Relaxed structures from a DFT study of an O vacancy holding one H in amorphous In-Ga-Zn oxide (In:Ga:Zn = 1:3:6)

They can include metastable forms and reference structures, such as a clean host or a free molecule. Learned potentials proposed many of the starting structures, and made any amorphous part.

A periodic cell (Ga21HIn7O83Zn42, charge +1), relaxed in r2SCAN:
154
Lattice="12.4841 0 0 0 12.4841 0 0 0 12.4841" pbc="T T T"
O 6.908 3.082 0.033
Zn 1.245 4.975 0.128
Ga 3.605 7.446 0.063
Ga 5.571 10.114 0.111
O 0.442 10.838 0.385
Zn 11.354 3.785 0.537
Zn 6.223 4.824 0.565
O 9.67 2.775 0.828
Zn 2.259 11.403 0.822
O 2.49 6.154 1.045
O 11.246 0.501 1.187
O 1.641 0.801 1.189
O 8.076 0.262 1.323
In 10.748 6.973 1.316
O 9.129 5.615 1.382
O 0.26 8.134 1.429
O 4.792 1.317 1.468
Zn 6.648 1.87 1.485
Zn 3.847 3.099 1.604
O 4.588 7.499 1.643
O 0.508 3.932 1.681
Ga 9.685 1.228 1.833
O 5.234 4.493 2.186
Ga 5.721 8.839 2.172
O 10.23 8.832 2.176
Ga 0.257 0.336 2.33
Zn 1.164 6.682 2.388
Zn 3.882 5.866 2.485
Zn 8.872 4.267 2.689
O 2.752 11.253 2.696
Zn 3.876 0.255 2.789
O 7.235 8.066 2.839
Zn 7.611 11.615 2.822
O 7.569 2.593 3.004
In 12.141 9.217 3.091
Ga 1.173 3.269 3.22
O 11.836 6.501 3.183
Ga 8.854 8.84 3.339
O 3.014 3.219 3.413
O 12.164 11.358 3.397
O 5.786 11.699 3.488
O 9.759 0.81 3.642
O 0.358 1.664 3.617
H 5.362 10.762 3.562
O 10.475 3.72 3.709
Zn 6.229 3.884 3.809
O 2.636 6.592 3.826
O 4.949 9.316 3.851
O 8.71 10.594 3.886
Zn 1.707 11.149 4.246
O 7.782 4.94 4.329
Ga 11.517 5.101 4.273
Zn 7.271 6.748 4.279
Zn 3.227 8.472 4.303
Zn 11.135 2.058 4.437
O 1.46 9.169 4.362
Zn 10.437 11.368 4.45
Zn 8.3 1.749 4.568
O 3.98 0.852 4.69
O 0.743 4.428 4.686
O 8.97 7.607 4.694
O 11.336 9.027 5.045
Ga 3.669 2.662 5.079
Ga 5.465 12.445 5.213
O 5.409 3.194 5.416
Ga 1.874 5.838 5.353
Ga 10.457 7.565 5.699
O 7.104 0.599 5.768
In 5.802 9.175 5.78
O 10.714 5.668 5.885
Zn 8.846 4.793 5.974
O 1.381 11.685 5.972
O 6.449 7.134 6.055
Zn 0.551 8.895 6.1
O 8.675 2.821 6.178
O 3.927 8.21 6.241
O 11.348 1.661 6.292
O 3.292 5.186 6.326
O 0.696 6.899 6.294
O 5.015 11.09 6.344
O 2.437 2.424 6.434
O 10.258 11.398 6.408
Zn 6.718 2.494 6.683
Zn 4.741 6.39 6.762
O 7.537 9.666 6.812
Zn 2.442 0.443 6.863
Zn 12.159 11.947 6.851
Zn 0.483 2.418 6.975
In 8.191 11.642 7.047
Ga 9.906 2.071 7.383
O 9.974 7.958 7.438
Zn 12.106 5.801 7.464
In 7.915 7.562 7.604
Zn 2.681 4.003 7.714
Zn 10.371 9.805 7.702
O 12.34 9.931 7.68
O 8.416 5.449 7.812
O 0.71 4.114 7.909
Zn 3.246 8.824 7.859
O 3.92 0.509 8.11
O 0.675 0.709 8.105
O 9.06 0.695 8.241
Ga 4.953 11.469 8.181
O 6.695 2.694 8.547
O 5.385 6.021 8.575
O 10.492 3.221 8.667
O 6.709 11.788 8.697
Zn 5.719 4.225 8.803
O 1.79 8.087 8.788
O 4.277 9.98 8.967
Ga 9.517 4.741 9.085
O 3.792 3.453 9.223
O 11.188 5.704 9.245
Ga 0.606 9.427 9.276
O 9.396 10.459 9.348
O 7.248 8.27 9.438
Zn 6.956 1.103 9.625
Ga 3.772 1.615 9.594
Zn 7.362 10.156 9.683
Zn 10.012 12.368 9.697
Ga 0.975 0.057 9.789
In 12.355 3.928 9.829
O 1.62 10.816 9.945
Zn 2.141 6.922 10.238
In 5.751 7.158 10.344
O 11.741 12.444 10.541
O 2.247 1.156 10.569
O 5.224 1.162 10.593
O 1.46 5.168 10.598
O 11.953 8.748 10.587
Zn 3.323 9.987 10.712
O 9.038 4.383 10.842
Zn 11.357 6.81 10.837
Zn 3.338 4.421 10.897
Zn 9.959 9.327 10.927
O 8.488 1.058 11.021
O 3.923 6.277 11.063
O 12.314 2.861 11.539
O 4.914 8.72 11.549
O 6.925 10.913 11.539
O 2.304 8.451 11.627
Ga 8.56 2.858 11.768
O 6.723 6.06 11.786
O 9.785 7.593 11.761
Zn 8.596 6.063 12.016
O 9.845 11.019 12.041
Ga 8.284 11.989 12.088
Zn 4.523 0.56 12.194
Zn 1.469 2.081 12.229
Zn 0.575 9.011 12.261
O 3.956 11.189 12.273
Ga 11.519 11.802 12.261
O 2.962 3.367 12.444
O 11.787 5.687 12.413

A periodic cell (Ga21HIn7O83Zn42, charge +1), relaxed in HSE06:
154
Lattice="12.4841 0 0 0 12.4841 0 0 0 12.4841" pbc="T T T"
O 6.913 3.081 0.025
Zn 1.239 4.987 0.137
Ga 3.61 7.455 0.06
Ga 5.573 10.111 0.105
O 0.442 10.843 0.364
Zn 11.353 3.784 0.533
Zn 6.224 4.813 0.559
O 9.675 2.754 0.812
Zn 2.252 11.406 0.832
O 2.49 6.167 1.044
O 11.234 0.486 1.191
O 1.618 0.797 1.173
O 8.074 0.259 1.314
In 10.766 6.962 1.319
O 9.158 5.605 1.385
O 0.268 8.151 1.442
O 4.802 1.312 1.473
Zn 6.659 1.879 1.483
Zn 3.848 3.09 1.603
O 4.572 7.523 1.646
O 0.512 3.909 1.671
Ga 9.679 1.221 1.829
O 5.226 4.494 2.184
Ga 5.718 8.839 2.187
O 10.242 8.809 2.164
Ga 0.249 0.334 2.323
Zn 1.187 6.719 2.404
Zn 3.885 5.88 2.47
Zn 8.874 4.287 2.719
O 2.743 11.275 2.699
Zn 3.892 0.252 2.805
O 7.233 8.055 2.823
Zn 7.57 11.564 2.764
O 7.567 2.603 3.006
In 12.13 9.216 3.094
Ga 1.173 3.26 3.211
O 11.852 6.494 3.17
Ga 8.853 8.826 3.304
O 3.008 3.189 3.413
O 12.159 11.35 3.385
O 5.78 11.678 3.501
O 9.763 0.826 3.637
O 0.353 1.661 3.603
H 5.359 10.747 3.583
O 10.481 3.737 3.721
Zn 6.225 3.884 3.812
O 2.654 6.589 3.838
O 8.716 10.585 3.816
O 4.965 9.307 3.876
Zn 1.69 11.129 4.243
O 7.767 4.953 4.336
Ga 11.533 5.109 4.269
Zn 7.268 6.766 4.298
Zn 3.233 8.466 4.333
Zn 11.142 2.068 4.433
O 1.459 9.155 4.354
Zn 10.408 11.39 4.424
Zn 8.3 1.751 4.564
O 3.999 0.843 4.701
O 0.756 4.432 4.667
O 8.973 7.61 4.665
O 11.343 8.995 5.038
Ga 3.67 2.644 5.076
Ga 5.478 12.434 5.22
O 5.402 3.185 5.412
Ga 1.89 5.824 5.353
Ga 10.435 7.562 5.691
O 7.112 0.59 5.766
In 5.806 9.185 5.804
O 10.719 5.676 5.872
Zn 8.849 4.791 5.975
O 1.395 11.672 5.973
O 6.456 7.156 6.074
Zn 0.544 8.854 6.091
O 8.67 2.821 6.179
O 11.342 1.685 6.288
O 3.3 5.193 6.339
O 0.716 6.872 6.3
O 3.943 8.224 6.27
O 2.436 2.419 6.427
O 5.023 11.094 6.359
O 10.253 11.39 6.388
Zn 6.719 2.489 6.68
Zn 4.742 6.405 6.795
O 7.539 9.689 6.812
Zn 12.172 11.907 6.847
Zn 2.442 0.44 6.863
Zn 0.479 2.398 6.998
In 8.197 11.653 7.051
Ga 9.908 2.078 7.38
O 9.945 7.96 7.419
Zn 12.104 5.775 7.451
In 7.907 7.561 7.619
Zn 2.675 3.993 7.704
Zn 10.362 9.8 7.688
O 12.332 9.907 7.678
O 8.429 5.46 7.813
O 0.707 4.098 7.923
Zn 3.263 8.858 7.883
O 3.915 0.513 8.119
O 0.669 0.687 8.099
O 9.085 0.688 8.225
Ga 4.961 11.488 8.189
O 6.675 2.691 8.541
O 5.396 6.021 8.598
O 10.489 3.23 8.66
O 6.715 11.801 8.697
Zn 5.691 4.214 8.824
O 1.805 8.101 8.79
O 4.285 10.014 8.987
Ga 9.516 4.74 9.086
O 3.777 3.451 9.23
O 11.185 5.702 9.244
Ga 0.605 9.421 9.272
O 9.398 10.452 9.347
O 7.222 8.275 9.425
Zn 6.934 1.114 9.636
Ga 3.758 1.617 9.598
Zn 7.365 10.161 9.677
Zn 10.01 12.359 9.695
Ga 0.967 0.054 9.786
In 12.354 3.952 9.833
O 1.606 10.817 9.934
Zn 2.156 6.937 10.242
In 5.762 7.153 10.362
O 11.739 12.455 10.543
O 2.231 1.159 10.557
O 5.202 1.167 10.6
O 1.452 5.189 10.599
O 11.962 8.743 10.587
Zn 3.316 10.003 10.72
O 9.028 4.38 10.835
Zn 11.35 6.811 10.837
Zn 3.314 4.431 10.899
Zn 9.973 9.331 10.937
O 8.475 1.061 11.017
O 3.929 6.282 11.069
O 12.313 2.881 11.523
O 6.933 10.91 11.546
O 2.313 8.461 11.631
O 4.925 8.712 11.556
Ga 8.564 2.857 11.765
O 6.728 6.072 11.803
O 9.788 7.593 11.762
Zn 8.603 6.065 12.032
O 9.847 11.034 12.03
Ga 8.285 11.995 12.08
Zn 4.518 0.556 12.202
Zn 1.463 2.091 12.223
Zn 0.58 9.013 12.266
O 3.96 11.186 12.281
Ga 11.521 11.809 12.257
O 2.962 3.368 12.444
O 11.788 5.694 12.417

A periodic cell (Ga21HIn7O83Zn42, charge +1), relaxed in r2SCAN:
154
Lattice="12.4841 0 0 0 12.4841 0 0 0 12.4841" pbc="T T T"
O 6.923 3.063 0.032
Zn 1.269 4.967 0.119
Ga 3.638 7.453 0.057
Ga 5.593 10.098 0.112
O 0.463 10.848 0.379
Zn 11.389 3.768 0.527
Zn 6.238 4.81 0.554
Zn 2.274 11.445 0.716
O 9.687 2.811 0.808
O 2.481 6.202 1.036
O 11.238 0.517 1.144
O 1.669 0.764 1.231
O 8.122 0.275 1.295
In 10.659 6.972 1.314
O 4.767 1.362 1.369
O 8.982 5.682 1.391
O 0.164 8.134 1.409
Zn 6.654 1.824 1.478
Zn 3.834 3.12 1.581
O 4.681 7.471 1.611
O 0.521 3.959 1.694
Ga 9.684 1.263 1.815
O 5.219 4.499 2.167
O 10.105 8.817 2.202
Ga 0.21 0.373 2.302
Zn 1.095 6.654 2.337
Ga 5.572 8.971 2.253
Zn 3.875 5.891 2.465
Zn 8.839 4.27 2.657
O 2.879 11.195 2.706
Zn 4.109 0.252 2.785
Zn 7.645 11.675 2.882
O 7.585 2.598 2.973
H 3.504 10.474 3.009
In 12.035 9.171 3.096
Ga 1.17 3.266 3.225
O 11.791 6.515 3.18
O 6.992 8.428 3.324
O 3.007 3.193 3.4
O 12.196 11.355 3.356
O 5.894 12.001 3.367
Ga 8.816 8.912 3.473
O 9.783 0.846 3.625
O 0.322 1.674 3.6
O 10.453 3.745 3.664
Zn 6.208 3.859 3.777
O 2.554 6.505 3.802
O 4.545 9.391 3.763
O 8.798 10.683 3.926
Zn 1.601 11.131 4.234
O 7.741 4.932 4.316
Ga 11.486 5.108 4.267
Zn 7.249 6.728 4.292
O 1.374 9.176 4.326
Zn 11.112 2.114 4.45
Zn 3.075 8.314 4.398
Zn 8.264 1.724 4.548
Zn 10.493 11.469 4.465
O 8.997 7.51 4.637
O 3.917 0.769 4.717
O 0.695 4.392 4.697
Ga 3.665 2.596 5.048
O 11.282 9.009 5.064
Ga 5.508 12.398 5.113
O 5.399 3.138 5.373
Ga 1.837 5.774 5.362
In 5.776 9.182 5.523
Ga 10.434 7.526 5.716
O 7.11 0.598 5.793
O 10.703 5.637 5.9
Zn 8.808 4.787 5.971
O 6.4 7.151 6.034
O 1.36 11.712 5.952
Zn 0.507 8.875 6.096
O 8.672 2.818 6.151
O 3.914 8.2 6.218
O 11.343 1.671 6.29
O 3.277 5.187 6.33
O 0.676 6.883 6.279
O 5.041 11.06 6.273
O 2.433 2.424 6.414
O 10.29 11.414 6.419
O 7.514 9.65 6.648
Zn 6.703 2.457 6.661
Zn 2.494 0.436 6.79
Zn 4.72 6.403 6.758
Zn 12.169 11.961 6.884
Zn 0.489 2.406 6.973
In 8.188 11.605 6.998
Ga 9.886 2.07 7.371
O 9.931 7.965 7.432
Zn 12.104 5.776 7.465
In 7.858 7.61 7.552
Zn 2.691 3.982 7.704
Zn 10.377 9.802 7.685
O 12.348 9.919 7.679
O 8.391 5.474 7.797
Zn 3.274 8.824 7.843
O 0.715 4.103 7.913
O 3.94 0.485 8.069
O 0.699 0.715 8.109
Ga 4.981 11.439 8.102
O 9.043 0.684 8.222
O 6.718 2.7 8.52
O 5.359 6.008 8.564
O 10.476 3.226 8.652
O 6.726 11.752 8.659
Zn 5.741 4.224 8.786
O 1.813 8.09 8.784
O 4.284 9.99 8.945
Ga 9.501 4.755 9.058
O 3.795 3.429 9.215
O 11.182 5.701 9.242
Ga 0.619 9.415 9.273
O 9.399 10.45 9.333
O 7.225 8.288 9.406
Zn 7.012 1.084 9.56
Ga 3.802 1.585 9.554
Zn 7.359 10.162 9.695
Zn 10.017 12.363 9.67
Ga 0.998 0.049 9.781
In 12.342 3.919 9.826
O 1.624 10.806 9.951
Zn 2.141 6.934 10.244
In 5.744 7.154 10.315
O 5.273 1.146 10.529
O 11.753 12.433 10.519
O 2.301 1.11 10.584
O 1.435 5.185 10.594
O 11.964 8.731 10.584
Zn 3.345 9.979 10.687
O 9.043 4.378 10.821
Zn 3.325 4.426 10.857
Zn 11.364 6.79 10.851
Zn 9.966 9.312 10.899
O 8.518 1.048 10.997
O 3.913 6.282 11.052
O 12.353 2.837 11.534
O 4.932 8.723 11.53
O 2.321 8.472 11.643
O 6.94 10.912 11.551
Ga 8.564 2.851 11.747
O 6.705 6.008 11.72
O 9.771 7.582 11.743
Zn 8.577 6.05 11.963
O 9.864 10.996 12.027
Zn 4.577 0.548 12.124
Ga 8.313 11.987 12.083
Zn 1.511 2.051 12.223
Ga 11.525 11.791 12.236
Zn 0.579 9.005 12.264
O 3.971 11.19 12.262
O 2.913 3.42 12.439
O 11.754 5.675 12.441

A periodic cell (Ga21HIn7O83Zn42, charge +1), relaxed in HSE06:
154
Lattice="12.4841 0 0 0 12.4841 0 0 0 12.4841" pbc="T T T"
O 6.924 3.062 0.024
Ga 3.623 7.457 0.047
Zn 1.255 4.965 0.123
Ga 5.579 10.1 0.104
O 0.456 10.847 0.367
Zn 11.377 3.762 0.516
Zn 6.232 4.795 0.547
Zn 2.262 11.443 0.731
O 9.69 2.777 0.789
O 2.482 6.183 1.026
O 11.228 0.498 1.157
O 1.652 0.753 1.236
O 8.112 0.275 1.289
In 10.708 6.951 1.307
O 4.777 1.361 1.381
O 9.056 5.651 1.389
O 0.223 8.142 1.425
Zn 6.663 1.838 1.482
Zn 3.831 3.112 1.585
O 4.613 7.517 1.614
O 0.521 3.904 1.669
Ga 9.674 1.25 1.813
O 5.214 4.5 2.167
O 10.18 8.799 2.151
Ga 5.595 8.954 2.245
Ga 0.198 0.368 2.308
Zn 3.884 5.902 2.449
Zn 1.143 6.682 2.359
Zn 8.842 4.295 2.702
O 2.901 11.185 2.717
Zn 4.129 0.248 2.799
Zn 7.618 11.637 2.845
O 7.582 2.614 2.981
H 3.52 10.471 2.995
O 7.089 8.288 3.066
In 12.065 9.167 3.091
Ga 1.164 3.256 3.217
O 11.822 6.501 3.16
Ga 8.831 8.869 3.348
O 2.997 3.174 3.401
O 12.206 11.343 3.354
O 5.898 12.004 3.388
O 9.775 0.845 3.622
O 0.315 1.67 3.598
O 10.459 3.757 3.689
Zn 6.208 3.868 3.789
O 2.591 6.515 3.817
O 4.659 9.34 3.822
O 8.804 10.631 3.826
Zn 1.599 11.113 4.244
O 7.726 4.956 4.331
Ga 11.503 5.119 4.266
Zn 7.246 6.766 4.288
O 1.405 9.162 4.329
Zn 11.109 2.109 4.446
Zn 3.119 8.323 4.417
Zn 10.458 11.434 4.443
Zn 8.265 1.728 4.548
O 9.003 7.534 4.587
O 3.928 0.77 4.724
O 0.711 4.404 4.674
Ga 3.662 2.588 5.046
O 11.311 8.989 5.044
Ga 5.515 12.405 5.126
O 5.391 3.13 5.373
Ga 1.86 5.768 5.358
In 5.748 9.21 5.639
Ga 10.404 7.546 5.691
O 7.117 0.595 5.799
O 10.706 5.666 5.881
Zn 8.813 4.792 5.97
O 6.409 7.187 6.038
O 1.37 11.701 5.959
Zn 0.509 8.837 6.092
O 8.668 2.823 6.154
O 11.334 1.685 6.288
O 3.289 5.192 6.34
O 0.703 6.86 6.286
O 3.914 8.213 6.27
O 5.027 11.096 6.307
O 2.427 2.423 6.407
O 10.272 11.402 6.4
Zn 6.706 2.458 6.663
O 7.501 9.685 6.686
Zn 2.487 0.44 6.796
Zn 4.725 6.415 6.788
Zn 12.171 11.931 6.876
Zn 0.481 2.388 6.992
In 8.189 11.63 7.02
Ga 9.887 2.079 7.369
Zn 12.097 5.758 7.446
O 9.897 7.979 7.399
In 7.85 7.604 7.572
Zn 2.678 3.977 7.694
Zn 10.364 9.803 7.682
O 12.333 9.899 7.676
O 8.406 5.487 7.797
O 0.705 4.09 7.919
Zn 3.267 8.862 7.884
O 3.919 0.503 8.092
O 0.683 0.696 8.107
Ga 4.976 11.48 8.131
O 9.069 0.682 8.214
O 6.696 2.702 8.52
O 10.471 3.236 8.647
O 5.384 6.016 8.582
O 6.722 11.778 8.671
Zn 5.705 4.215 8.809
O 1.804 8.099 8.786
O 4.284 10.03 8.965
Ga 9.498 4.754 9.062
O 3.776 3.437 9.22
O 11.178 5.699 9.237
Ga 0.604 9.415 9.272
O 9.392 10.447 9.339
O 7.199 8.293 9.399
Zn 6.977 1.105 9.584
Ga 3.772 1.599 9.571
Zn 7.353 10.169 9.69
Zn 10.006 12.361 9.683
Ga 0.98 0.049 9.783
In 12.339 3.939 9.824
O 1.604 10.807 9.941
Zn 2.145 6.94 10.241
In 5.753 7.152 10.337
O 5.239 1.161 10.544
O 11.745 12.441 10.531
O 2.272 1.115 10.583
O 1.43 5.194 10.588
O 11.961 8.731 10.586
Zn 3.33 9.994 10.695
O 9.024 4.378 10.816
Zn 11.351 6.793 10.84
Zn 3.301 4.433 10.868
Zn 9.967 9.317 10.918
O 8.499 1.05 10.996
O 3.916 6.286 11.049
O 12.348 2.854 11.514
O 4.928 8.721 11.528
O 2.318 8.473 11.634
O 6.936 10.912 11.555
Ga 8.565 2.851 11.747
O 9.775 7.578 11.742
O 6.707 6.037 11.757
Zn 8.581 6.051 11.994
O 9.855 11.012 12.021
Zn 4.559 0.552 12.139
Ga 8.301 11.993 12.079
Zn 1.494 2.06 12.232
Ga 11.52 11.792 12.24
Zn 0.578 9.006 12.262
O 3.958 11.194 12.266
O 2.922 3.402 12.436
O 11.767 5.676 12.428

A periodic cell (Ga21HIn7O83Zn42, charge +1), relaxed in r2SCAN:
154
Lattice="12.4841 0 0 0 12.4841 0 0 0 12.4841" pbc="T T T"
O 6.89 3.069 0.02
Ga 3.59 7.473 0.033
Zn 1.115 5.151 0.119
Ga 5.52 10.194 0.081
O 0.412 10.854 0.396
Zn 11.399 3.685 0.486
Zn 6.169 4.794 0.519
O 9.649 2.87 0.82
Zn 2.253 11.446 0.803
O 2.472 6.167 1.025
O 11.219 0.57 1.157
O 1.605 0.807 1.151
O 8.106 0.315 1.293
In 10.727 7.002 1.282
O 0.26 8.139 1.377
O 4.813 1.283 1.502
Zn 6.644 1.858 1.5
O 0.609 3.835 1.533
O 8.867 5.909 1.48
Zn 3.854 3.039 1.638
O 4.618 7.489 1.573
Ga 9.664 1.305 1.825
H 7.769 7.244 1.988
O 10.256 8.879 2.112
O 5.217 4.498 2.169
Ga 5.649 8.907 2.15
Ga 0.232 0.388 2.302
Zn 1.186 6.765 2.413
Zn 3.889 5.885 2.456
O 7.365 7.952 2.581
O 2.807 11.154 2.637
Zn 8.822 4.364 2.655
Zn 7.62 11.699 2.839
Zn 4.138 12.464 2.776
O 7.6 2.66 2.974
In 12.177 9.29 3.013
O 11.82 6.49 3.099
Ga 1.174 3.287 3.168
Ga 8.949 8.903 3.332
O 3.005 3.227 3.399
O 12.172 11.401 3.366
O 5.898 11.853 3.465
O 9.74 0.854 3.63
O 0.313 1.717 3.581
O 10.458 3.781 3.592
Zn 6.214 3.903 3.792
O 2.63 6.574 3.804
O 8.744 10.626 3.841
O 5.112 8.873 3.907
Ga 11.493 5.131 4.236
Zn 1.777 11.149 4.193
O 7.728 5.021 4.318
Zn 3.258 8.432 4.332
O 1.485 9.153 4.306
Zn 11.093 2.138 4.403
Zn 7.195 6.825 4.381
Zn 10.449 11.452 4.424
Zn 8.248 1.769 4.557
O 0.72 4.452 4.615
O 3.921 0.748 4.739
O 8.899 7.694 4.682
Ga 3.67 2.573 5.018
O 11.327 9.008 4.951
Ga 5.518 12.422 5.154
Ga 1.862 5.825 5.332
O 5.398 3.142 5.365
Ga 10.424 7.592 5.666
O 7.118 0.635 5.815
O 10.665 5.699 5.827
In 5.796 9.227 5.834
O 1.394 11.654 5.917
Zn 8.791 4.827 5.969
Zn 0.541 8.887 6.029
O 6.437 7.175 6.135
O 11.324 1.753 6.245
O 8.651 2.87 6.157
O 0.657 6.892 6.236
O 3.275 5.24 6.339
O 3.904 8.263 6.286
O 2.425 2.439 6.384
O 5.037 11.116 6.353
O 10.276 11.416 6.378
Zn 2.506 0.431 6.723
Zn 6.688 2.494 6.689
Zn 4.697 6.453 6.808
O 7.564 9.694 6.836
Zn 12.187 11.907 6.822
Zn 0.494 2.396 6.943
In 8.2 11.676 7.053
Ga 9.895 2.116 7.352
Zn 12.086 5.813 7.43
O 9.977 7.979 7.41
In 7.921 7.599 7.648
O 12.336 9.902 7.627
Zn 2.681 3.999 7.672
Zn 10.36 9.831 7.678
O 8.417 5.488 7.814
O 0.699 4.123 7.871
Zn 3.223 8.894 7.894
O 0.645 0.69 8.045
O 3.904 0.545 8.057
O 9.078 0.729 8.215
Ga 4.957 11.526 8.182
O 6.696 2.742 8.549
O 5.375 6.051 8.593
O 10.468 3.236 8.674
O 6.716 11.82 8.702
Zn 5.673 4.245 8.817
O 1.768 8.068 8.761
O 4.272 10.041 8.977
Ga 9.503 4.757 9.082
O 3.758 3.482 9.211
O 11.187 5.713 9.221
Ga 0.585 9.412 9.238
O 9.397 10.49 9.324
Ga 3.739 1.636 9.55
O 7.257 8.3 9.479
Zn 6.928 1.141 9.627
Ga 0.954 0.063 9.736
Zn 7.355 10.194 9.686
Zn 10.013 12.409 9.675
In 12.357 3.922 9.783
O 1.581 10.812 9.91
Zn 2.147 6.916 10.207
In 5.726 7.193 10.346
O 5.184 1.13 10.533
O 2.21 1.167 10.509
O 11.735 12.455 10.52
O 1.438 5.169 10.637
O 11.931 8.75 10.56
Zn 3.298 10.053 10.709
O 9.013 4.429 10.845
Zn 11.311 6.829 10.797
Zn 9.952 9.37 10.91
O 8.489 1.091 10.996
Zn 3.316 4.404 10.957
O 3.897 6.278 11.053
O 12.322 2.825 11.469
O 4.889 8.764 11.536
O 2.289 8.469 11.592
O 6.938 10.924 11.554
Ga 8.537 2.882 11.746
O 9.762 7.622 11.738
O 6.681 6.073 11.782
Zn 8.556 6.108 11.974
O 9.844 11.049 12.024
Ga 8.285 12.026 12.078
Zn 4.402 0.766 12.181
Zn 1.496 2.128 12.211
Zn 0.571 9.054 12.218
O 3.943 11.283 12.232
Ga 11.512 11.844 12.249
O 3.235 3.088 12.331
O 11.664 5.658 12.4

A periodic cell (Ga21HIn7O83Zn42, charge +1), relaxed in HSE06:
154
Lattice="12.4841 0 0 0 12.4841 0 0 0 12.4841" pbc="T T T"
O 6.897 3.081 0.016
Ga 3.594 7.467 0.028
Zn 1.237 4.994 0.122
Ga 5.561 10.132 0.078
O 0.422 10.861 0.362
Zn 11.395 3.74 0.508
Zn 6.175 4.801 0.523
O 9.657 2.857 0.815
Zn 2.245 11.441 0.819
O 2.468 6.2 1.017
O 1.581 0.807 1.142
O 11.21 0.547 1.161
O 8.102 0.319 1.278
In 10.749 6.994 1.285
O 4.782 1.316 1.429
O 0.265 8.154 1.403
Zn 6.634 1.875 1.494
O 8.884 5.91 1.491
Zn 3.811 3.051 1.589
O 4.625 7.488 1.567
O 0.517 3.937 1.658
Ga 9.662 1.298 1.813
H 7.796 7.21 2
O 10.271 8.857 2.12
O 5.193 4.489 2.155
Ga 5.674 8.872 2.163
Ga 0.221 0.375 2.302
Zn 3.869 5.889 2.435
Zn 1.162 6.718 2.387
O 7.383 7.923 2.576
O 2.799 11.206 2.646
Zn 8.819 4.374 2.683
Zn 4.119 0.043 2.775
Zn 7.601 11.664 2.795
O 7.578 2.666 2.974
In 12.179 9.264 3.043
O 11.808 6.504 3.124
Ga 1.162 3.274 3.202
Ga 8.954 8.885 3.316
O 2.99 3.191 3.393
O 12.168 11.379 3.356
O 5.896 11.922 3.422
O 9.736 0.861 3.617
O 0.304 1.697 3.582
O 10.437 3.788 3.638
Zn 6.196 3.906 3.785
O 2.622 6.563 3.808
O 8.738 10.611 3.795
O 5.131 8.876 3.915
Ga 11.502 5.129 4.237
Zn 1.765 11.137 4.2
O 7.709 5.019 4.329
Zn 3.265 8.409 4.343
O 1.494 9.152 4.322
Zn 11.091 2.132 4.406
Zn 7.207 6.826 4.403
Zn 10.428 11.451 4.402
Zn 8.249 1.772 4.545
O 0.716 4.445 4.648
O 3.934 0.753 4.743
O 8.898 7.705 4.683
Ga 3.664 2.569 5.014
O 11.333 8.989 4.964
Ga 5.526 12.417 5.13
Ga 1.863 5.823 5.336
O 5.383 3.147 5.362
Ga 10.416 7.583 5.665
O 7.121 0.622 5.8
O 10.668 5.702 5.827
In 5.806 9.225 5.841
O 1.407 11.651 5.927
Zn 8.8 4.815 5.971
Zn 0.539 8.864 6.039
O 8.647 2.859 6.158
O 6.447 7.189 6.151
O 11.315 1.761 6.252
O 3.273 5.25 6.35
O 0.669 6.88 6.256
O 3.926 8.268 6.295
O 5.054 11.117 6.334
O 2.423 2.435 6.38
O 10.268 11.413 6.362
Zn 2.504 0.439 6.733
Zn 6.686 2.481 6.667
Zn 4.701 6.458 6.827
O 7.56 9.714 6.839
Zn 12.198 11.886 6.823
Zn 0.484 2.387 6.963
In 8.204 11.686 7.043
Ga 9.891 2.118 7.357
Zn 12.081 5.787 7.426
O 9.958 7.98 7.398
O 12.327 9.903 7.638
Zn 2.664 3.994 7.659
In 7.922 7.598 7.653
Zn 10.353 9.829 7.663
O 8.422 5.494 7.816
O 0.688 4.105 7.892
Zn 3.236 8.92 7.89
O 3.909 0.536 8.072
O 0.653 0.682 8.05
O 9.094 0.716 8.209
Ga 4.973 11.528 8.159
O 6.679 2.726 8.525
O 5.382 6.039 8.605
O 10.459 3.244 8.671
O 6.72 11.828 8.695
Zn 5.676 4.233 8.813
O 1.785 8.105 8.76
O 4.287 10.062 8.972
Ga 9.5 4.761 9.085
O 3.756 3.469 9.201
O 11.174 5.716 9.225
Ga 0.587 9.423 9.242
O 9.404 10.478 9.326
O 7.239 8.299 9.46
Zn 6.939 1.146 9.616
Ga 3.746 1.63 9.551
Ga 0.961 0.062 9.736
Zn 7.364 10.194 9.67
Zn 10.021 12.39 9.673
In 12.342 3.953 9.798
O 1.588 10.82 9.902
Zn 2.138 6.953 10.216
In 5.743 7.176 10.348
O 2.225 1.164 10.513
O 11.745 12.475 10.524
O 5.194 1.189 10.552
O 1.409 5.215 10.596
O 11.952 8.745 10.565
Zn 3.308 10.035 10.699
O 9.007 4.427 10.843
Zn 11.343 6.813 10.823
Zn 3.286 4.445 10.866
Zn 9.978 9.361 10.914
O 8.483 1.097 10.997
O 3.902 6.297 11.037
O 12.319 2.873 11.484
O 4.913 8.74 11.524
O 2.307 8.486 11.601
O 6.937 10.936 11.554
O 9.779 7.616 11.741
Ga 8.545 2.885 11.753
O 6.693 6.082 11.79
Zn 8.569 6.111 11.985
O 9.85 11.06 12.005
Ga 8.294 12.031 12.069
Zn 4.532 0.579 12.161
Zn 1.474 2.083 12.177
Zn 0.58 9.043 12.237
Ga 11.518 11.846 12.243
O 3.96 11.21 12.255
O 2.936 3.394 12.422
O 11.71 5.676 12.42
